Relaxed point defects in MgHg2Te3 (Cc)

Each is one defect in a periodic cell, named by the atoms that it adds and removes. Nearby atoms may have rearranged, and its site needn't be the most stable one. Unless it was free, the lattice is the bulk crystal's, which may come from another functional.

One interstitial F atom (FHg32Mg16Te48, charge -1), relaxed in r2SCAN+rVV10:
97
Lattice="-15.906 0 0.0009 2.6789 13.7645 -7.5115 2.6789 -13.7645 -7.5115" pbc="T T T"
Te 4.076 -1.108 -14.06
Te 0.05 1.16 -14.092
Te -3.873 -1.11 -13.985
Te -7.878 1.153 -13.996
Hg -3.897 -5.722 -11.335
Hg 4.015 -5.729 -11.258
Hg 0.045 -3.471 -11.26
Mg 3.995 -1.145 -11.297
Hg 0.068 1.147 -11.257
Mg -7.865 5.725 -11.253
Mg 0.078 5.753 -11.291
Hg -7.891 -3.463 -11.227
Mg -3.966 -1.06 -11.192
Hg -11.857 3.426 -11.239
Hg -7.717 1.15 -11.128
Hg -3.914 3.343 -11.139
Te -5.198 -3.419 -10.371
Te -9.286 -1.141 -10.415
Te -5.221 5.775 -10.369
Te -5.289 -7.956 -10.295
Te 2.649 -8.034 -10.345
Te -9.228 -5.772 -10.282
Te -1.253 -5.795 -10.302
Te 2.711 -3.404 -10.313
Te -1.305 -1.16 -10.347
Te 2.731 1.104 -10.274
Te -9.188 3.46 -10.311
Te -1.199 3.493 -10.323
Te 2.694 5.742 -10.334
Te -9.143 7.999 -10.286
Te -1.259 7.972 -10.306
Te -5.176 1.125 -9.943
Hg -5.223 10.403 -7.651
Hg -1.268 -10.307 -7.563
Hg -5.215 -3.578 -7.557
Hg -9.439 -1.251 -7.611
Mg -13.169 -12.621 -7.469
Mg -5.269 -12.632 -7.474
Hg -9.2 -10.337 -7.472
Hg -13.201 -8.054 -7.513
Hg -5.267 -8.07 -7.464
Mg -9.251 -5.744 -7.509
Mg -1.32 -5.74 -7.531
Hg 2.627 -3.468 -7.479
Hg -1.273 -1.137 -7.515
Mg -13.224 1.142 -7.498
Hg -9.267 3.453 -7.478
Hg -1.217 3.515 -7.495
Hg -13.193 5.758 -7.497
Hg -5.251 5.769 -7.544
Mg -9.224 8.03 -7.51
Mg -1.289 8.038 -7.532
Hg -13.185 10.333 -7.494
Hg -9.2 12.645 -7.49
Hg -1.276 12.615 -7.495
Mg -5.337 1.039 -6.873
Te -6.757 -1.373 -6.778
Te 1.385 -10.368 -6.564
Te -6.637 -5.783 -6.56
Te 1.294 -5.778 -6.58
Te -2.579 -3.465 -6.573
Te -10.606 1.127 -6.58
Te -2.538 1.191 -6.597
Te -6.613 3.52 -6.555
Te 1.327 8.046 -6.582
Te -6.578 8.103 -6.65
Te -10.52 10.298 -6.562
Te -2.589 10.294 -6.575
Te -6.548 -10.38 -6.485
Te -10.539 -8.006 -6.531
Te -2.583 -7.999 -6.548
Te -10.627 -3.543 -6.529
Te 1.387 -1.113 -6.523
Te 1.434 3.43 -6.541
Te -10.541 5.799 -6.505
Te -2.589 5.796 -6.533
F -5.427 0.829 -4.971
Mg -6.316 -0.633 -4.121
Hg -2.53 1.084 -3.776
Mg -2.661 5.693 -3.755
Hg -14.491 -5.73 -3.746
Hg -6.646 -5.571 -3.718
Hg -10.423 -3.452 -3.675
Hg -2.599 -3.494 -3.737
Mg -14.542 -1.15 -3.746
Hg -10.593 1.124 -3.739
Hg -14.523 3.446 -3.708
Hg -6.685 3.481 -3.73
Mg -10.575 5.756 -3.733
Te -7.743 -3.122 -2.932
Te -3.951 3.414 -2.861
Te 0.076 -3.428 -2.817
Te -11.928 -1.188 -2.808
Te -3.896 -1.187 -2.8
Te -11.857 3.478 -2.789
Te 0.124 1.112 -2.732
Te -7.965 1.16 -2.724

One interstitial N atom (Hg16Mg8NTe24, charge -3), relaxed in r2SCAN+rVV10:
49
Lattice="-6.6553 -6.8823 7.5117 -6.6553 6.8823 7.5117 -9.2506 -6.8823 -7.5108" pbc="T T T"
Mg -10.479 -7.986 -3.647
Hg -10.417 -3.571 -3.55
Te -7.695 -3.057 -3.052
Te -11.744 -5.792 -2.464
Hg -7.797 -3.382 -0.29
Hg -11.973 -1.072 -0.09
Hg -3.976 -1.198 0.218
Mg -11.818 -5.676 0.679
Te -8.989 -5.706 0.668
Te -13.38 -3.332 0.728
Te -13.356 -8.065 0.77
Te -5.26 -3.544 1.039
Te -9.297 -1.209 0.951
Te -1.286 -1.012 1.079
N -11.794 -5.76 2.672
Mg -12.783 -7.321 3.439
Hg -9.754 -5.713 3.55
Hg -12.87 -4.003 3.535
Hg -17.361 -5.736 3.739
Mg -9.298 -1.108 3.732
Hg -9.388 3.343 3.764
Hg -5.481 -3.566 3.909
Hg -13.596 1.177 3.924
Hg -5.036 1.166 3.896
Te -14.434 -1.454 4.46
Te -18.635 -8.095 4.588
Te -18.611 -3.365 4.62
Te -6.659 -1.086 4.616
Te -6.651 3.429 4.597
Te -6.884 -5.844 4.688
Te -10.727 1.054 4.688
Te -10.541 -8.188 4.938
Te -14.769 -5.851 4.851
Te -10.444 -3.241 4.957
Hg -14.566 -1.194 7.229
Mg -6.618 -5.733 7.432
Hg -6.801 3.537 7.43
Hg -18.594 -3.448 7.469
Hg -6.782 -1.251 7.458
Mg -10.627 1.121 7.459
Mg -14.666 -5.793 7.598
Hg -10.623 -3.394 7.737
Te -15.916 -3.455 8.43
Te -8.018 1.15 8.388
Te -19.946 -5.701 8.463
Te -12.008 -5.735 8.542
Te -11.97 -1.063 8.535
Te -7.937 -3.568 8.581
Mg -12.048 -1.106 11.302

One interstitial N atom (Hg16Mg8NTe24, charge -1), loosely relaxed in r2SCAN+rVV10:
49
Lattice="-6.6553 -6.8823 7.5117 -6.6553 6.8823 7.5117 -9.2506 -6.8823 -7.5108" pbc="T T T"
Mg -10.597 -7.965 -3.658
Hg -10.501 -3.64 -3.655
Te -7.756 -3.132 -3.036
Te -11.802 -5.753 -2.445
Hg -7.741 -3.223 -0.2
Hg -11.894 -1.153 -0.092
Mg -15.836 -12.641 -0.023
Te -13.298 -8.072 0.103
Hg -3.914 -1.046 0.079
Hg -16.023 -8.32 0.23
Mg -11.78 -5.628 0.613
Te -9.048 -5.503 0.93
Te -5.147 -3.468 0.893
Te -9.241 -1.077 0.91
Te -13.291 -3.357 0.967
Te -1.263 -1.057 1.06
N -12.495 -7.137 1.654
Mg -12.978 -7.713 3.449
Hg -17.177 -5.785 3.702
Hg -5.25 -3.41 3.735
Mg -9.26 -1.178 3.683
Hg -9.191 -5.702 3.762
Hg -13.346 -3.397 3.789
Hg -9.27 3.454 3.838
Hg -13.283 1.244 3.916
Hg -5.199 1.086 4.034
Te -18.509 -8.095 4.619
Te -18.456 -3.476 4.616
Te -6.51 -5.772 4.728
Te -10.611 -3.401 4.683
Te -6.697 -1.212 4.707
Te -10.552 1.073 4.704
Te -6.57 3.489 4.724
Te -10.523 -7.967 4.764
Te -14.534 -5.773 4.753
Te -14.62 -1.079 4.778
Mg -14.591 -5.679 7.529
Hg -18.667 -3.623 7.515
Hg -10.803 -3.49 7.506
Mg -10.587 1.098 7.477
Hg -14.709 -1.122 7.626
Hg -6.741 3.449 7.566
Te -7.973 1.061 8.389
Te -8.136 -3.702 8.512
Te -15.979 -3.467 8.494
Te -11.959 -1.098 8.48
Te -19.938 -5.852 8.55
Te -12.026 -5.755 8.621
Mg -11.894 -1.152 11.257

One interstitial N atom (Hg16Mg8NTe24, charge +1), loosely relaxed in r2SCAN+rVV10:
49
Lattice="-6.6553 -6.8823 7.5117 -6.6553 6.8823 7.5117 -9.2506 -6.8823 -7.5108" pbc="T T T"
Mg -10.529 -7.931 -3.778
Hg -10.54 -3.427 -3.738
Te -11.864 -5.724 -2.787
Te -7.882 -3.357 -2.787
Hg -12.407 -10.459 -0.276
Mg -15.861 -12.626 -0.019
Hg -15.777 -7.961 0.017
Mg -11.884 -5.63 -0.032
Hg -12.037 -1.257 -0.038
Hg -7.947 -3.537 0.073
Hg -4.291 -0.808 0.093
Hg -16.003 -3.251 0.202
Te -13.061 -7.995 0.851
Te -5.264 -3.351 0.902
Te -9.311 -5.777 0.998
Te -13.297 -3.492 1.039
Te -9.362 -1.24 0.975
Te -1.496 -0.936 0.974
Mg -13.116 -8.139 3.603
Hg -17.298 -5.812 3.63
Hg -5.276 -3.424 3.721
Mg -9.237 -1.091 3.738
Hg -9.313 -5.695 3.848
Hg -13.281 -3.388 3.927
Hg -13.28 1.161 3.926
Hg -9.124 3.451 3.873
Hg -5.367 1.262 4.046
Te -14.546 -5.89 4.342
Te -18.451 -3.401 4.566
Te -18.592 -8.036 4.67
Te -10.593 -8.029 4.742
Te -6.599 -5.707 4.72
Te -10.571 -3.33 4.706
Te -6.624 -1.132 4.679
Te -10.556 1.152 4.674
Te -14.628 -1.127 4.808
Te -6.517 3.673 4.867
Mg -14.712 -6.317 6.982
Mg -10.601 1.284 7.431
Hg -10.397 -3.082 7.492
Hg -14.687 -1.249 7.701
N -13.732 -4.833 7.847
Te -7.985 1.183 8.336
Te -11.925 -0.918 8.447
Te -19.922 -5.822 8.537
Te -15.37 -3.808 8.526
Te -7.796 -3.42 8.462
Te -11.928 -5.207 8.672
Mg -11.93 -1.025 11.198

One interstitial N atom (Hg16Mg8NTe24, charge +3), relaxed in r2SCAN+rVV10:
49
Lattice="-6.6553 -6.8823 7.5117 -6.6553 6.8823 7.5117 -9.2506 -6.8823 -7.5108" pbc="T T T"
Mg -10.648 -7.962 -3.75
Te -11.938 -5.718 -2.849
Te -8.028 -3.271 -2.682
Hg -12.141 -1.143 -0.209
Hg -12.288 -10.427 -0.088
Mg -11.917 -5.723 -0.105
Mg -15.87 -12.615 0.016
Hg -15.814 -8.041 0.026
Hg -3.936 -1.021 -0.036
Hg -15.927 -3.374 0.062
Hg -7.725 -3.656 0.164
Te -9.234 -1.076 0.4
Te -13.127 -7.999 0.944
Te -13.199 -3.458 0.873
Te -9.354 -5.733 1.031
Te -1.29 -1.066 0.996
Te -5.152 -3.332 1.094
N -9.437 0.19 1.985
Mg -13.224 -8.069 3.707
Hg -17.187 -5.675 3.671
Hg -13.057 -3.296 3.682
Hg -17.322 -10.283 3.757
Mg -9.329 -0.714 3.809
Hg -5.372 1.137 3.784
Hg -9.244 -5.646 3.907
Hg -5.306 -3.377 3.924
Hg -13.454 1.241 3.989
Hg -9.363 3.337 4.233
Te -14.447 -5.665 4.353
Te -18.623 -7.931 4.541
Te -10.441 -3.195 4.582
Te -10.612 -7.98 4.669
Te -18.475 -3.408 4.717
Te -14.669 -1.208 4.677
Te -6.719 -1.105 4.709
Te -6.631 3.469 4.736
Te -6.582 -5.73 4.766
Te -10.854 1.153 5.106
Mg -14.323 -5.734 7.018
Hg -14.28 -0.626 7.341
Hg -10.503 -3.433 7.385
Mg -10.631 1.164 7.845
Te -11.941 -5.632 8.43
Te -7.931 1.152 8.389
Te -7.891 -3.458 8.458
Te -11.888 -1.203 8.546
Te -19.911 -5.818 8.626
Te -16.115 -4.746 9.005
Mg -12.065 -1.13 11.298

One interstitial N atom (Hg16Mg8NTe24, charge -2, atomic moments summing to 0.7 μB), loosely relaxed in r2SCAN+rVV10:
49
Lattice="-6.6553 -6.8823 7.5117 -6.6553 6.8823 7.5117 -9.2506 -6.8823 -7.5108" pbc="T T T"
Mg -10.491 -7.984 -3.663
Hg -10.446 -3.558 -3.544
Te -7.727 -3.081 -3.002
Te -11.746 -5.8 -2.467
Hg -7.809 -3.339 -0.227
Hg -11.974 -10.35 -0.027
Hg -11.982 -1.089 -0.038
Hg -3.972 -1.111 0.17
Mg -11.784 -5.755 0.652
Te -8.984 -5.719 0.721
Te -13.392 -8.08 0.767
Te -13.346 -3.411 0.769
Te -9.296 -1.168 0.947
Te -5.228 -3.492 0.981
Te -1.286 -1.021 1.056
N -11.806 -5.777 2.684
Mg -12.839 -7.36 3.423
Hg -9.67 -5.724 3.534
Hg -12.951 -3.973 3.544
Mg -9.291 -1.093 3.724
Hg -17.388 -5.744 3.757
Hg -9.332 3.345 3.765
Hg -5.443 -3.527 3.852
Hg -13.591 1.182 3.932
Hg -5.051 1.169 3.924
Te -14.456 -1.419 4.51
Te -18.646 -8.098 4.637
Te -18.604 -3.364 4.64
Te -6.662 -1.088 4.615
Te -6.838 -5.814 4.664
Te -10.72 1.076 4.677
Te -6.622 3.448 4.652
Te -10.541 -8.129 4.845
Te -14.76 -5.837 4.825
Te -10.465 -3.286 4.866
Hg -14.547 -1.247 7.296
Mg -6.625 -5.731 7.419
Hg -6.818 -1.256 7.448
Mg -10.627 1.133 7.444
Hg -6.799 3.5 7.489
Mg -14.642 -5.768 7.579
Hg -10.595 -3.415 7.662
Te -15.941 -3.467 8.439
Te -8.031 1.132 8.41
Te -19.963 -5.723 8.478
Te -11.934 -1.082 8.505
Te -12.007 -5.702 8.554
Te -7.941 -3.574 8.581
Mg -12.037 -1.107 11.276

One interstitial N atom (Hg16Mg8NTe24, atomic moments summing to 0.6 μB), loosely relaxed in r2SCAN+rVV10:
49
Lattice="-6.6553 -6.8823 7.5117 -6.6553 6.8823 7.5117 -9.2506 -6.8823 -7.5108" pbc="T T T"
Mg -10.565 -7.939 -3.702
Hg -10.497 -3.582 -3.591
Te -7.763 -3.137 -3.002
Te -11.815 -5.766 -2.487
Hg -7.765 -3.222 -0.161
Mg -15.835 -12.644 -0.01
Te -13.418 -8.211 0.032
Hg -11.912 -1.178 -0.022
Hg -3.937 -1.066 0.024
Hg -15.907 -3.426 0.057
Mg -11.765 -5.741 0.452
Te -5.162 -3.462 0.91
Te -9.243 -1.064 0.939
Te -9.073 -5.506 0.964
Te -13.235 -3.444 1.001
Te -1.276 -1.081 1.019
N -12.618 -7.212 1.544
Mg -13.067 -7.712 3.428
Hg -5.293 -3.402 3.745
Mg -9.26 -1.164 3.71
Hg -17.17 -5.805 3.754
Hg -9.181 -5.668 3.806
Hg -13.304 -3.373 3.824
Hg -13.251 1.267 3.927
Hg -9.287 3.472 3.888
Hg -5.213 1.134 3.989
Te -18.462 -3.442 4.578
Te -18.531 -8.08 4.676
Te -10.58 -7.944 4.701
Te -6.511 -5.761 4.743
Te -10.592 -3.382 4.727
Te -6.687 -1.175 4.731
Te -10.54 1.09 4.727
Te -6.577 3.506 4.727
Te -14.524 -5.746 4.756
Te -14.602 -1.057 4.75
Hg -18.409 -3.789 7.381
Mg -14.575 -5.693 7.536
Hg -10.813 -3.475 7.543
Mg -10.565 1.117 7.5
Hg -14.663 -1.054 7.592
Hg -6.974 -1.44 7.699
Te -7.946 1.091 8.433
Te -19.915 -5.793 8.545
Te -15.879 -3.426 8.517
Te -11.942 -1.075 8.491
Te -12.011 -5.77 8.607
Te -8.156 -3.747 8.576
Mg -11.898 -1.141 11.26

One interstitial N atom (Hg16Mg8NTe24, charge +2, atomic moments summing to 0.7 μB), loosely relaxed in r2SCAN+rVV10:
49
Lattice="-6.6553 -6.8823 7.5117 -6.6553 6.8823 7.5117 -9.2506 -6.8823 -7.5108" pbc="T T T"
Mg -10.545 -7.949 -3.783
Te -11.832 -5.717 -2.794
Te -7.89 -3.372 -2.8
Hg -12.451 -10.445 -0.265
Hg -15.801 -7.964 0.003
Mg -11.886 -5.657 -0.033
Hg -7.954 -3.588 0.04
Hg -12.077 -1.257 -0.04
Hg -4.268 -0.81 0.082
Hg -16.038 -3.288 0.198
Te -13.102 -7.992 0.865
Te -5.286 -3.315 0.897
Te -9.303 -5.842 0.973
Te -13.328 -3.518 1.001
Te -9.423 -1.348 0.986
Te -1.491 -0.954 0.961
Mg -13.156 -8.124 3.618
Hg -17.278 -5.809 3.652
Hg -5.24 -3.41 3.718
Mg -9.25 -1.109 3.733
Hg -17.195 -10.284 3.759
Hg -9.254 -5.687 3.806
Hg -13.294 -3.418 3.859
Hg -13.29 1.164 3.885
Hg -9.163 3.526 3.952
Hg -5.329 1.243 4.147
Te -14.552 -5.881 4.443
Te -18.441 -3.408 4.586
Te -10.555 1.171 4.604
Te -18.588 -8.034 4.674
Te -10.62 -7.964 4.73
Te -6.579 -5.695 4.698
Te -10.595 -3.364 4.672
Te -6.628 -1.14 4.661
Te -14.618 -1.148 4.758
Te -6.522 3.659 4.827
Mg -14.817 -6.346 7.078
Hg -10.377 -2.985 7.417
Mg -10.571 1.393 7.357
Mg -6.638 -5.748 7.464
Hg -14.474 -1.164 7.598
N -13.801 -5.05 8.207
Te -7.824 -3.429 8.446
Te -7.999 1.168 8.351
Te -19.956 -5.826 8.515
Te -15.288 -3.725 8.543
Te -11.819 -0.832 8.451
Te -11.87 -5.185 8.696
Mg -11.915 -1.019 11.206

One interstitial Ni atom (Hg16Mg8NiTe24, charge +2, atomic moments summing to 1.7 μB), loosely relaxed in r2SCAN+rVV10:
49
Lattice="-6.6553 -6.8823 7.5117 -6.6553 6.8823 7.5117 -9.2506 -6.8823 -7.5108" pbc="T T T"
Mg -10.543 -8.027 -3.812
Hg -10.565 -3.493 -3.749
Te -11.873 -5.799 -2.851
Te -7.886 -3.366 -2.864
Mg -15.831 -12.59 -0.075
Mg -11.828 -5.792 -0.091
Hg -7.807 -3.582 -0.061
Hg -12.102 -1.064 -0.076
Hg -11.86 -10.241 0.015
Hg -3.947 -1.187 -0.002
Te -13.218 -7.962 0.919
Te -9.247 -5.777 0.916
Te -13.178 -3.551 0.939
Te -5.187 -3.514 0.937
Te -1.266 -1.026 0.937
Te -9.307 -1.316 0.964
Ni -11.246 -2.477 2.263
Mg -13.176 -8.029 3.678
Hg -9.23 -5.782 3.758
Hg -17.236 -5.68 3.827
Hg -5.273 -3.489 3.769
Mg -9.189 -1.032 3.78
Hg -5.303 1.127 3.762
Hg -13.247 1.17 3.794
Hg -9.2 3.458 3.798
Hg -13.392 -3.473 3.891
Te -10.558 -3.387 4.568
Te -18.534 -8.043 4.656
Te -10.589 -8.039 4.681
Te -14.55 -5.853 4.736
Te -6.569 -5.803 4.678
Te -18.513 -3.367 4.697
Te -6.596 -1.182 4.672
Te -14.6 -1.116 4.696
Te -10.557 1.153 4.695
Te -6.513 3.495 4.674
Mg -14.647 -5.802 7.513
Hg -14.616 -1.215 7.538
Hg -6.647 -1.175 7.498
Mg -10.487 1.153 7.461
Hg -6.857 3.495 7.457
Hg -10.683 -3.444 7.797
Te -12.005 -5.806 8.414
Te -7.948 -3.492 8.409
Te -11.91 -1.042 8.405
Te -19.899 -5.641 8.46
Te -15.867 -3.53 8.474
Te -7.904 1.138 8.487
Mg -11.888 -1.129 11.186

One interstitial Ni atom (Hg16Mg8NiTe24, charge +4, atomic moments summing to 1.6 μB), relaxed in r2SCAN+rVV10:
49
Lattice="-6.6553 -6.8823 7.5117 -6.6553 6.8823 7.5117 -9.2506 -6.8823 -7.5108" pbc="T T T"
Mg -10.581 -8.031 -3.793
Hg -10.626 -3.537 -3.812
Te -7.925 -3.41 -2.943
Te -11.901 -5.8 -2.826
Hg -7.609 -3.532 -0.189
Mg -11.951 -5.725 -0.064
Hg -12.11 -1.073 -0.119
Hg -11.929 -10.266 0.012
Hg -15.886 -8.051 -0.009
Hg -3.866 -1.169 -0.005
Te -13.219 -7.967 0.918
Te -9.302 -5.567 0.947
Te -9.352 -1.45 0.91
Te -1.215 -1.056 0.947
Te -5.103 -3.501 0.952
Te -13.117 -3.453 1.127
Ni -10.65 -3.517 1.947
Mg -13.205 -8.044 3.676
Mg -9.262 -1.201 3.719
Hg -13.142 1.224 3.745
Hg -17.302 -5.732 3.837
Hg -5.274 -3.423 3.795
Hg -5.313 1.073 3.758
Hg -9.169 3.396 3.827
Hg -9.223 -5.895 3.854
Hg -13.596 -3.476 4.103
Te -10.671 -3.497 4.541
Te -18.565 -8.099 4.624
Te -10.612 -8.126 4.679
Te -6.571 -5.754 4.658
Te -18.515 -3.395 4.699
Te -6.661 -1.187 4.671
Te -14.622 -0.994 4.713
Te -10.51 1.071 4.651
Te -6.491 3.46 4.658
Te -14.63 -5.931 4.79
Mg -6.614 -5.702 7.429
Mg -10.474 1.145 7.415
Hg -6.917 3.445 7.409
Hg -14.57 -1.352 7.494
Mg -14.676 -5.84 7.572
Hg -10.741 -3.452 7.878
Te -12.006 -5.846 8.414
Te -19.914 -5.676 8.434
Te -7.983 -3.475 8.369
Te -11.938 -1.006 8.411
Te -15.926 -3.534 8.496
Te -7.901 1.116 8.502
Mg -11.935 -1.117 11.201

One interstitial Ni atom (Hg16Mg8NiTe24, charge +1, atomic moments summing to 0.9 μB), relaxed in r2SCAN+rVV10:
49
Lattice="-6.6553 -6.8823 7.5117 -6.6553 6.8823 7.5117 -9.2506 -6.8823 -7.5108" pbc="T T T"
Mg -10.58 -8.051 -3.843
Te -7.906 -3.379 -2.943
Te -11.836 -5.794 -2.84
Hg -7.982 -3.394 -0.165
Mg -11.815 -5.706 -0.097
Hg -15.887 -8.023 0.024
Hg -11.955 -1.172 0.03
Hg -4.127 -1.139 -0.006
Mg -15.909 -12.644 0.066
Hg -11.928 -10.294 0.067
Hg -15.889 -3.408 0.053
Ni -6.695 -5.678 0.716
Te -13.178 -7.916 0.893
Te -13.193 -3.522 0.927
Te -9.225 -1.118 0.891
Te -1.396 -1.132 0.915
Te -5.258 -3.611 1.037
Te -9.245 -5.702 1.11
Hg -17.285 -10.315 3.727
Mg -13.226 -7.996 3.651
Mg -9.201 -1.175 3.657
Hg -17.268 -5.73 3.788
Hg -13.284 -3.502 3.762
Hg -13.252 1.156 3.759
Hg -9.211 3.399 3.773
Hg -5.301 1.165 3.857
Hg -5.288 -3.504 3.956
Hg -9.344 -5.732 4.062
Te -14.611 -1.155 4.605
Te -10.552 1.06 4.617
Te -10.654 -8.117 4.684
Te -18.583 -8.031 4.696
Te -14.57 -5.813 4.686
Te -18.501 -3.395 4.727
Te -10.614 -3.332 4.695
Te -6.629 -1.159 4.689
Te -6.568 3.51 4.713
Te -6.624 -5.817 4.811
Mg -14.574 -5.738 7.45
Hg -14.779 -1.158 7.394
Mg -10.496 1.139 7.362
Hg -10.677 -3.434 7.521
Te -19.913 -5.732 8.43
Te -15.879 -3.494 8.444
Te -7.975 -3.452 8.417
Te -11.999 -5.704 8.499
Te -11.99 -0.989 8.467
Te -7.963 1.156 8.454
Mg -11.937 -1.111 11.265

One interstitial Ni atom (Hg16Mg8NiTe24, charge +3, atomic moments summing to 1 μB), loosely relaxed in r2SCAN+rVV10:
49
Lattice="-6.6553 -6.8823 7.5117 -6.6553 6.8823 7.5117 -9.2506 -6.8823 -7.5108" pbc="T T T"
Mg -10.554 -8.019 -3.783
Hg -10.553 -3.539 -3.804
Te -11.891 -5.791 -2.837
Te -7.912 -3.371 -2.824
Hg -12.276 -1.084 -0.166
Mg -11.909 -5.728 -0.068
Hg -11.979 -10.273 0.006
Hg -15.879 -7.964 0.012
Hg -7.894 -3.457 -0.003
Hg -3.901 -1.208 0.021
Te -13.217 -7.946 0.935
Te -5.247 -3.493 0.933
Te -9.401 -1.178 0.914
Te -9.299 -5.724 1.013
Te -1.241 -1.064 0.95
Te -13.093 -3.475 1.08
Ni -10.524 -3.473 1.828
Mg -13.213 -8.03 3.696
Mg -9.257 -1.147 3.718
Hg -5.299 1.037 3.722
Hg -5.287 -3.41 3.753
Hg -13.137 1.269 3.825
Hg -9.146 3.405 3.827
Hg -17.297 -5.716 3.905
Hg -9.252 -5.834 4.023
Hg -13.519 -3.437 4.001
Te -10.647 -3.431 4.512
Te -18.574 -8.096 4.593
Te -6.469 3.461 4.634
Te -10.615 -8.133 4.696
Te -14.598 -5.865 4.748
Te -6.555 -5.745 4.704
Te -18.532 -3.366 4.7
Te -6.661 -1.177 4.697
Te -14.604 -1.001 4.695
Te -10.503 1.102 4.708
Hg -6.912 3.454 7.377
Mg -14.632 -5.785 7.519
Mg -6.626 -5.696 7.468
Hg -14.652 -1.352 7.475
Mg -10.523 1.161 7.477
Hg -10.692 -3.417 7.876
Te -11.977 -5.81 8.385
Te -7.947 -3.431 8.382
Te -11.986 -1.02 8.397
Te -19.944 -5.661 8.492
Te -15.96 -3.546 8.492
Te -7.939 1.167 8.532
Mg -11.95 -1.087 11.184

One interstitial Fe atom (FeHg16Mg8Te24, charge +2, atomic moments summing to 3.7 μB), relaxed in r2SCAN+rVV10:
49
Lattice="-6.6553 -6.8823 7.5117 -6.6553 6.8823 7.5117 -9.2506 -6.8823 -7.5108" pbc="T T T"
Mg -10.586 -8.021 -3.797
Hg -10.644 -3.505 -3.774
Te -7.918 -3.377 -2.993
Te -11.916 -5.8 -2.82
Hg -7.564 -3.456 -0.253
Mg -11.917 -5.73 -0.064
Hg -11.921 -10.287 0.005
Hg -12.081 -1.166 -0.05
Hg -3.896 -1.092 -0.008
Te -13.223 -7.962 0.893
Te -9.272 -5.523 0.884
Te -5.082 -3.479 0.932
Te -9.3 -1.373 0.904
Te -1.246 -1.016 0.948
Te -13.289 -3.527 1.05
Fe -10.813 -3.47 2.037
Mg -13.202 -8.013 3.644
Mg -9.275 -1.132 3.695
Hg -13.232 1.173 3.714
Hg -9.333 -5.753 3.774
Hg -5.311 -3.452 3.774
Hg -5.343 1.105 3.788
Hg -9.24 3.435 3.813
Hg -17.307 -5.722 3.868
Hg -13.509 -3.475 4.036
Te -18.609 -8.078 4.659
Te -10.626 -8.042 4.669
Te -6.654 -5.753 4.651
Te -18.547 -3.372 4.686
Te -10.662 -3.374 4.706
Te -6.685 -1.182 4.661
Te -14.652 -1.046 4.724
Te -10.575 1.099 4.655
Te -6.558 3.493 4.67
Te -14.621 -5.903 4.77
Mg -6.61 -5.691 7.406
Mg -10.513 1.128 7.415
Hg -7.054 3.437 7.412
Mg -14.698 -5.824 7.546
Hg -14.7 -1.219 7.547
Hg -6.655 -1.183 7.482
Hg -10.756 -3.403 7.963
Te -12.053 -5.797 8.443
Te -19.918 -5.714 8.4
Te -7.991 -3.491 8.405
Te -12.008 -0.981 8.442
Te -15.931 -3.52 8.486
Te -7.963 1.08 8.511
Mg -11.965 -1.092 11.223

One interstitial Fe atom (FeHg16Mg8Te24, charge +4, atomic moments summing to 3.7 μB), relaxed in r2SCAN+rVV10:
49
Lattice="-6.6553 -6.8823 7.5117 -6.6553 6.8823 7.5117 -9.2506 -6.8823 -7.5108" pbc="T T T"
Mg -10.606 -7.999 -3.856
Hg -10.678 -3.458 -3.689
Te -11.932 -5.804 -2.852
Te -7.969 -3.482 -2.839
Mg -11.956 -5.677 -0.11
Hg -7.836 -3.107 -0.087
Hg -12.021 -1.191 -0.028
Hg -4.093 -1.157 0.438
Te -5.29 -3.596 0.934
Te -13.254 -3.492 0.941
Te -1.335 -1.102 0.876
Te -13.12 -7.999 1.004
Te -9.329 -5.825 0.965
Te -9.351 -1.067 0.966
Fe -10.594 -7.995 1.902
Mg -9.204 -1.182 3.724
Hg -5.351 1.2 3.747
Mg -13.381 -8.046 3.82
Hg -17.26 -5.761 3.843
Hg -13.315 -3.498 3.759
Hg -5.319 -3.509 3.799
Hg -13.269 1.115 3.795
Hg -9.255 -5.568 3.901
Hg -9.247 3.315 3.925
Te -10.644 -8.024 4.574
Te -18.533 -3.39 4.624
Te -14.644 -1.179 4.603
Te -6.583 -1.163 4.641
Te -18.614 -8.036 4.677
Te -6.605 -5.823 4.676
Te -10.647 -3.345 4.692
Te -10.597 1.033 4.664
Te -6.595 3.505 4.698
Te -14.6 -5.761 4.764
Mg -6.638 -5.755 7.44
Hg -18.717 -3.581 7.382
Hg -7.013 -1.173 7.386
Hg -14.435 -1.109 7.355
Mg -10.526 1.119 7.427
Mg -14.671 -5.718 7.528
Hg -10.559 -3.423 7.527
Hg -6.679 3.445 7.537
Te -12.031 -5.642 8.411
Te -11.874 -1.098 8.416
Te -19.951 -5.776 8.47
Te -7.919 -3.537 8.487
Te -15.986 -3.298 8.489
Te -7.953 1.165 8.502
Mg -11.956 -1.158 11.177
